Relaxed surfaces of MgSiGa2P4 (I-42m)

Miller indices refer to the conventional cell with roughly a = 5.6 Å, c = 10.6 Å. A slab's termination, or an adsorbate's site, needn't be the most stable one. Unless it was free, the lattice is the bulk crystal's, which may come from another functional.

A (102) slab with H added as an adsorbate (Ga8HMg4P16Si4, net moment 1 μB), relaxed in r2SCAN with the first 16 atoms held:
33
Lattice="5.56 0 0 0 15.4026 0 0 0 20.2409" pbc="T T F"
P 4.488 5.858 5.626
P 3.954 2.107 5.75
P 4.242 9.489 5.896
P 4.019 13.283 5.866
Mg 5.281 0.04 6.237
Ga 5.318 3.782 6.445
Si 5.321 7.647 6.482
Ga 5.306 11.499 6.538
Mg 2.897 5.668 7.627
Ga 2.82 9.586 7.813
Si 2.916 13.408 7.788
Ga 2.995 1.824 7.876
P 1.411 7.689 7.927
P 1.618 15.26 7.886
P 1.57 11.562 7.971
P 1.428 3.672 8.073
P 4.219 13.434 9.663
P 4.335 5.539 9.78
P 4.153 9.371 9.805
P 4.394 1.83 9.856
Si 0.123 3.696 9.948
Ga 0.063 7.521 9.936
Ga 0.218 15.283 9.855
Mg 0.065 11.378 10.042
Ga 2.514 5.59 11.237
Ga 2.589 13.473 11.304
Mg 2.496 1.689 11.503
Si 2.879 9.235 11.614
P 1.879 11.262 11.842
P 1.211 3.803 11.879
P 1.429 7.563 11.883
P 1.149 15.033 12.022
H 1.298 11.28 13.128
